Relaxed structures from a DFT study of Ru(CH3C(CH)C(CH2)CH3) adsorbed on Ru(10-15)

They can include metastable forms and reference structures, such as a clean host or a free molecule. Learned potentials proposed many of the starting structures, and made any amorphous part.

A slab (C6H9Ru81), relaxed in rev-vdW-DF2 with the first 40 atoms held:
96
Lattice="12.5651 0 0 -1.1695 10.7792 0 0 0 25" pbc="T T F"
Ru 6.883 0.747 6
Ru 6.591 3.442 6
Ru 6.299 6.136 6
Ru 6.006 8.831 6
Ru 0.308 0.034 6.134
Ru 0.016 2.728 6.134
Ru -0.276 5.423 6.134
Ru -0.569 8.118 6.134
Ru 4.544 1.856 6.803
Ru 4.252 4.551 6.803
Ru 3.96 7.246 6.803
Ru 3.667 9.941 6.803
Ru 10.535 1.143 6.937
Ru 10.242 3.838 6.937
Ru 9.95 6.533 6.937
Ru 9.657 9.227 6.937
Ru 2.498 0.271 7.607
Ru 2.205 2.966 7.607
Ru 1.913 5.661 7.607
Ru 1.621 8.355 7.607
Ru 8.196 2.252 7.741
Ru 7.903 4.947 7.741
Ru 7.611 7.642 7.741
Ru 7.318 10.337 7.741
Ru 0.159 1.381 8.411
Ru -0.134 4.075 8.411
Ru -0.426 6.77 8.411
Ru -0.718 9.465 8.411
Ru 6.149 0.667 8.544
Ru 5.857 3.362 8.544
Ru 5.564 6.057 8.544
Ru 5.272 8.752 8.544
Ru 10.385 2.49 9.214
Ru 10.092 5.185 9.214
Ru 9.8 7.88 9.214
Ru 9.508 10.574 9.214
Ru 3.81 1.777 9.348
Ru 3.518 4.471 9.348
Ru 3.225 7.166 9.348
Ru 2.933 9.861 9.348
Ru 8.349 0.909 10.01
Ru 8.049 3.593 10.006
Ru 7.749 6.296 10.015
Ru 7.464 8.997 10.011
Ru 1.773 0.193 10.117
Ru 1.475 2.884 10.121
Ru 1.181 5.579 10.127
Ru 0.885 8.273 10.121
Ru 5.998 2.011 10.802
Ru 5.712 4.711 10.792
Ru 5.418 7.403 10.794
Ru 5.119 10.105 10.802
Ru 11.405 6.678 10.91
Ru 11.105 9.385 10.947
Ru 11.964 1.297 10.957
Ru 11.679 3.999 10.959
Ru 3.929 0.43 11.645
Ru 3.633 3.117 11.644
Ru 3.339 5.816 11.646
Ru 3.049 8.514 11.644
Ru 9.63 2.42 11.738
Ru 9.347 5.033 11.722
Ru 9.03 7.883 11.73
Ru 8.743 10.485 11.73
Ru 1.565 1.529 12.331
Ru 1.31 4.21 12.331
Ru 1.013 6.907 12.317
Ru 0.736 9.652 12.315
Ru 7.55 0.821 12.475
Ru 7.248 3.506 12.484
Ru 6.662 8.914 12.483
Ru 6.92 6.211 12.553
Ru 11.913 2.651 13.107
Ru 11.291 8.06 13.132
Ru 11.023 10.731 13.106
Ru 5.312 1.935 13.237
Ru 5.014 4.63 13.236
Ru 11.57 5.387 13.173
Ru 4.72 7.336 13.238
Ru 4.435 10.031 13.236
Ru 9.196 6.41 13.736
C 10.586 5.797 15.067
H 1.672 7.838 15.059
C -0.51 7.851 15.207
C 10.947 8.77 15.154
H 0.946 9.451 15.217
C 11.833 6.399 15.381
H 11.192 9.827 15.379
C 0.858 8.402 15.54
H 9.954 8.473 15.506
H 10.311 4.872 15.606
H 1.297 5.723 15.816
C 0.277 5.639 16.218
H 0.022 4.573 16.258
H 1.027 8.372 16.633
H 0.293 6.04 17.247

A slab (C6H9Ru81), relaxed in rev-vdW-DF2 with the first 40 atoms held:
96
Lattice="12.5651 0 0 -1.1695 10.7792 0 0 0 25" pbc="T T F"
Ru 6.883 0.747 6
Ru 6.591 3.442 6
Ru 6.299 6.136 6
Ru 6.006 8.831 6
Ru 0.308 0.034 6.134
Ru 0.016 2.728 6.134
Ru -0.276 5.423 6.134
Ru -0.569 8.118 6.134
Ru 4.544 1.856 6.803
Ru 4.252 4.551 6.803
Ru 3.96 7.246 6.803
Ru 3.667 9.941 6.803
Ru 10.535 1.143 6.937
Ru 10.242 3.838 6.937
Ru 9.95 6.533 6.937
Ru 9.657 9.227 6.937
Ru 2.498 0.271 7.607
Ru 2.205 2.966 7.607
Ru 1.913 5.661 7.607
Ru 1.621 8.355 7.607
Ru 8.196 2.252 7.741
Ru 7.903 4.947 7.741
Ru 7.611 7.642 7.741
Ru 7.318 10.337 7.741
Ru 0.159 1.381 8.411
Ru -0.134 4.075 8.411
Ru -0.426 6.77 8.411
Ru -0.718 9.465 8.411
Ru 6.149 0.667 8.544
Ru 5.857 3.362 8.544
Ru 5.564 6.057 8.544
Ru 5.272 8.752 8.544
Ru 10.385 2.49 9.214
Ru 10.092 5.185 9.214
Ru 9.8 7.88 9.214
Ru 9.508 10.574 9.214
Ru 3.81 1.777 9.348
Ru 3.518 4.471 9.348
Ru 3.225 7.166 9.348
Ru 2.933 9.861 9.348
Ru 8.35 0.909 10.01
Ru 8.049 3.593 10.006
Ru 7.749 6.296 10.015
Ru 7.464 8.997 10.012
Ru 1.773 0.193 10.117
Ru 1.475 2.884 10.12
Ru 1.181 5.58 10.128
Ru 0.885 8.274 10.121
Ru 5.998 2.011 10.802
Ru 5.712 4.712 10.792
Ru 5.418 7.403 10.794
Ru 5.119 10.105 10.802
Ru 11.404 6.678 10.911
Ru 11.105 9.384 10.947
Ru 11.963 1.297 10.956
Ru 11.68 3.998 10.957
Ru 3.929 0.429 11.646
Ru 3.634 3.117 11.644
Ru 3.339 5.817 11.646
Ru 3.049 8.513 11.644
Ru 9.63 2.421 11.738
Ru 9.346 5.032 11.721
Ru 9.032 7.884 11.731
Ru 8.745 10.484 11.731
Ru 1.566 1.53 12.33
Ru 1.31 4.21 12.33
Ru 1.011 6.91 12.318
Ru 0.735 9.652 12.316
Ru 7.55 0.822 12.475
Ru 7.248 3.506 12.483
Ru 6.662 8.915 12.483
Ru 6.921 6.212 12.553
Ru 11.912 2.651 13.106
Ru 11.289 8.058 13.137
Ru 11.025 10.732 13.102
Ru 5.312 1.935 13.237
Ru 5.015 4.63 13.236
Ru 11.571 5.382 13.171
Ru 4.721 7.335 13.238
Ru 4.435 10.031 13.236
Ru 9.193 6.405 13.737
H 1.692 7.726 15.034
C 10.573 5.757 15.061
C -0.488 7.779 15.209
C 10.984 8.712 15.19
H 0.999 9.352 15.216
C 11.835 6.329 15.371
H 11.241 9.763 15.421
C 0.894 8.302 15.531
H 9.991 8.419 15.544
H 10.282 4.83 15.587
H 1.285 5.614 15.813
H -0.014 4.487 16.248
C 0.262 5.548 16.21
H 1.074 8.257 16.621
H 0.283 5.946 17.241

A slab (C6H9Ru81), relaxed in rev-vdW-DF2 with the first 40 atoms held:
96
Lattice="12.5651 0 0 -1.1695 10.7792 0 0 0 25" pbc="T T F"
Ru 6.883 0.747 6
Ru 6.591 3.442 6
Ru 6.299 6.136 6
Ru 6.006 8.831 6
Ru 0.308 0.034 6.134
Ru 0.016 2.728 6.134
Ru -0.276 5.423 6.134
Ru -0.569 8.118 6.134
Ru 4.544 1.856 6.803
Ru 4.252 4.551 6.803
Ru 3.96 7.246 6.803
Ru 3.667 9.941 6.803
Ru 10.535 1.143 6.937
Ru 10.242 3.838 6.937
Ru 9.95 6.533 6.937
Ru 9.657 9.227 6.937
Ru 2.498 0.271 7.607
Ru 2.205 2.966 7.607
Ru 1.913 5.661 7.607
Ru 1.621 8.355 7.607
Ru 8.196 2.252 7.741
Ru 7.903 4.947 7.741
Ru 7.611 7.642 7.741
Ru 7.318 10.337 7.741
Ru 0.159 1.381 8.411
Ru -0.134 4.075 8.411
Ru -0.426 6.77 8.411
Ru -0.718 9.465 8.411
Ru 6.149 0.667 8.544
Ru 5.857 3.362 8.544
Ru 5.564 6.057 8.544
Ru 5.272 8.752 8.544
Ru 10.385 2.49 9.214
Ru 10.092 5.185 9.214
Ru 9.8 7.88 9.214
Ru 9.508 10.574 9.214
Ru 3.81 1.777 9.348
Ru 3.518 4.471 9.348
Ru 3.225 7.166 9.348
Ru 2.933 9.861 9.348
Ru 8.348 0.903 10.01
Ru 8.062 3.601 10.008
Ru 7.759 6.294 10.025
Ru 7.468 8.99 10.014
Ru 1.768 0.189 10.116
Ru 1.468 2.883 10.111
Ru 1.169 5.579 10.121
Ru 0.883 8.277 10.106
Ru 6.003 2.018 10.789
Ru 5.708 4.705 10.804
Ru 5.4 7.406 10.806
Ru 5.131 10.091 10.797
Ru 11.967 1.298 10.932
Ru 11.668 3.996 10.928
Ru 11.391 6.684 10.937
Ru 11.088 9.381 10.931
Ru 3.927 0.427 11.649
Ru 3.619 3.107 11.646
Ru 3.378 5.814 11.572
Ru 3.046 8.521 11.619
Ru 9.627 2.399 11.746
Ru 9.035 7.799 11.746
Ru 8.747 10.488 11.747
Ru 9.32 5.101 11.762
Ru 1.575 1.527 12.331
Ru 0.691 9.613 12.324
Ru 1.26 4.16 12.388
Ru 0.98 6.965 12.375
Ru 7.537 0.819 12.473
Ru 7.298 3.5 12.463
Ru 6.996 6.211 12.477
Ru 6.692 8.912 12.474
Ru 11.883 2.645 13.079
Ru 11.579 5.346 13.093
Ru 11.302 8.044 13.077
Ru 11.009 10.734 13.076
Ru 5.321 1.955 13.213
Ru 4.442 10.041 13.237
Ru 5.016 4.572 13.265
Ru 4.655 7.327 13.347
Ru 2.617 5.663 13.962
C 4.441 5.793 14.937
H 1.589 8.066 14.95
H 3.149 10.063 15.086
H 5.126 4.914 15.233
C 2.378 7.354 15.229
C 3.717 7.983 15.36
C 4.798 7.058 15.53
C 3.812 9.433 15.734
H 4.845 9.826 15.711
H 6.848 6.601 15.994
H 2.081 6.782 16.135
H 6.448 8.325 16.121
C 6.064 7.309 16.294
H 3.421 9.622 16.752
H 5.887 7.195 17.378

A slab (C6H9Ru81), relaxed in rev-vdW-DF2 with the first 40 atoms held:
96
Lattice="12.5651 0 0 -1.1695 10.7792 0 0 0 25" pbc="T T F"
Ru 6.883 0.747 6
Ru 6.591 3.442 6
Ru 6.299 6.136 6
Ru 6.006 8.831 6
Ru 0.308 0.034 6.134
Ru 0.016 2.728 6.134
Ru -0.276 5.423 6.134
Ru -0.569 8.118 6.134
Ru 4.544 1.856 6.803
Ru 4.252 4.551 6.803
Ru 3.96 7.246 6.803
Ru 3.667 9.941 6.803
Ru 10.535 1.143 6.937
Ru 10.242 3.838 6.937
Ru 9.95 6.533 6.937
Ru 9.657 9.227 6.937
Ru 2.498 0.271 7.607
Ru 2.205 2.966 7.607
Ru 1.913 5.661 7.607
Ru 1.621 8.355 7.607
Ru 8.196 2.252 7.741
Ru 7.903 4.947 7.741
Ru 7.611 7.642 7.741
Ru 7.318 10.337 7.741
Ru 0.159 1.381 8.411
Ru -0.134 4.075 8.411
Ru -0.426 6.77 8.411
Ru -0.718 9.465 8.411
Ru 6.149 0.667 8.544
Ru 5.857 3.362 8.544
Ru 5.564 6.057 8.544
Ru 5.272 8.752 8.544
Ru 10.385 2.49 9.214
Ru 10.092 5.185 9.214
Ru 9.8 7.88 9.214
Ru 9.508 10.574 9.214
Ru 3.81 1.777 9.348
Ru 3.518 4.471 9.348
Ru 3.225 7.166 9.348
Ru 2.933 9.861 9.348
Ru 8.35 0.902 10.011
Ru 8.049 3.592 10.011
Ru 7.75 6.293 10.017
Ru 7.463 8.997 10.007
Ru 1.766 0.194 10.121
Ru 1.482 2.885 10.118
Ru 1.177 5.582 10.121
Ru 0.888 8.277 10.126
Ru 5.997 2.008 10.802
Ru 5.712 4.712 10.796
Ru 5.419 7.403 10.791
Ru 5.12 10.104 10.801
Ru 11.69 3.993 10.946
Ru 11.402 6.703 10.91
Ru 11.964 1.299 10.958
Ru 11.095 9.377 10.961
Ru 3.923 0.425 11.645
Ru 3.64 3.114 11.643
Ru 3.34 5.816 11.642
Ru 3.047 8.511 11.649
Ru 9.619 2.414 11.73
Ru 9.34 5.016 11.728
Ru 9.041 7.869 11.723
Ru 8.755 10.481 11.738
Ru 1.565 1.537 12.332
Ru 1.329 4.202 12.313
Ru 1.01 6.945 12.316
Ru 0.719 9.64 12.332
Ru 7.549 0.82 12.476
Ru 7.247 3.503 12.485
Ru 6.663 8.913 12.482
Ru 6.923 6.198 12.553
Ru 11.897 2.663 13.107
Ru 11.589 5.329 13.126
Ru 11.036 10.744 13.109
Ru 5.313 1.931 13.238
Ru 5.016 4.633 13.238
Ru 4.721 7.335 13.235
Ru 11.286 7.995 13.176
Ru 4.432 10.028 13.236
Ru 9.191 6.487 13.736
C 11.4 4.514 15.129
H 1.858 6.115 15.068
C 10.43 7.358 15.073
H 1.483 4.384 15.2
C -0.275 5.645 15.202
H 11.863 3.529 15.349
C 11.771 7.016 15.389
H 10.366 4.588 15.481
C 1.178 5.388 15.537
H 9.973 8.2 15.622
H 1.051 8.099 15.819
C 0.04 7.963 16.229
H -0.433 8.951 16.284
H 1.333 5.437 16.631
H 0.149 7.563 17.253

A slab (C6H9Ru81), relaxed in rev-vdW-DF2 with the first 40 atoms held:
96
Lattice="12.5651 0 0 -1.1695 10.7792 0 0 0 25" pbc="T T F"
Ru 6.883 0.747 6
Ru 6.591 3.442 6
Ru 6.299 6.136 6
Ru 6.006 8.831 6
Ru 0.308 0.034 6.134
Ru 0.016 2.728 6.134
Ru -0.276 5.423 6.134
Ru -0.569 8.118 6.134
Ru 4.544 1.856 6.803
Ru 4.252 4.551 6.803
Ru 3.96 7.246 6.803
Ru 3.667 9.941 6.803
Ru 10.535 1.143 6.937
Ru 10.242 3.838 6.937
Ru 9.95 6.533 6.937
Ru 9.657 9.227 6.937
Ru 2.498 0.271 7.607
Ru 2.205 2.966 7.607
Ru 1.913 5.661 7.607
Ru 1.621 8.355 7.607
Ru 8.196 2.252 7.741
Ru 7.903 4.947 7.741
Ru 7.611 7.642 7.741
Ru 7.318 10.337 7.741
Ru 0.159 1.381 8.411
Ru -0.134 4.075 8.411
Ru -0.426 6.77 8.411
Ru -0.718 9.465 8.411
Ru 6.149 0.667 8.544
Ru 5.857 3.362 8.544
Ru 5.564 6.057 8.544
Ru 5.272 8.752 8.544
Ru 10.385 2.49 9.214
Ru 10.092 5.185 9.214
Ru 9.8 7.88 9.214
Ru 9.508 10.574 9.214
Ru 3.81 1.777 9.348
Ru 3.518 4.471 9.348
Ru 3.225 7.166 9.348
Ru 2.933 9.861 9.348
Ru 8.35 0.906 10.009
Ru 8.046 3.594 10.002
Ru 7.755 6.293 10.019
Ru 7.464 8.992 10.006
Ru 1.772 0.194 10.113
Ru 1.477 2.886 10.113
Ru 1.178 5.586 10.127
Ru 0.887 8.273 10.12
Ru 6.002 2.012 10.805
Ru 5.707 4.708 10.789
Ru 5.418 7.405 10.791
Ru 5.125 10.101 10.802
Ru 11.967 1.289 10.943
Ru 11.685 4.007 10.943
Ru 11.401 6.688 10.934
Ru 11.1 9.385 10.947
Ru 3.931 0.427 11.645
Ru 3.643 3.119 11.642
Ru 3.339 5.815 11.645
Ru 9.631 2.417 11.73
Ru 9.359 5.044 11.722
Ru 9.054 7.852 11.73
Ru 3.048 8.508 11.651
Ru 8.749 10.49 11.745
Ru 1.576 1.533 12.324
Ru 1.302 4.22 12.333
Ru 0.989 6.923 12.339
Ru 0.73 9.643 12.323
Ru 7.556 0.819 12.472
Ru 7.256 3.505 12.474
Ru 6.944 6.211 12.549
Ru 6.681 8.906 12.479
Ru 11.908 2.638 13.09
Ru 11.613 5.328 13.135
Ru 11.246 8.068 13.123
Ru 11.035 10.745 13.091
Ru 5.318 1.934 13.237
Ru 5.025 4.636 13.231
Ru 4.73 7.332 13.231
Ru 4.439 10.027 13.234
Ru 9.182 6.518 13.878
C 10.612 5.269 14.886
H 10.141 4.345 15.248
H -0.852 8.327 15.165
C 10.495 6.506 15.643
C 8.075 6.069 15.745
H 0.055 6.882 15.716
H 8.154 4.981 15.789
H 7.073 6.464 15.914
C 11.676 7.422 15.85
C 9.178 6.913 16.062
H 9.574 9.055 16.143
H 7.89 8.588 16.468
C 8.938 8.293 16.614
H 11.652 7.883 16.851
H 9.145 8.301 17.698
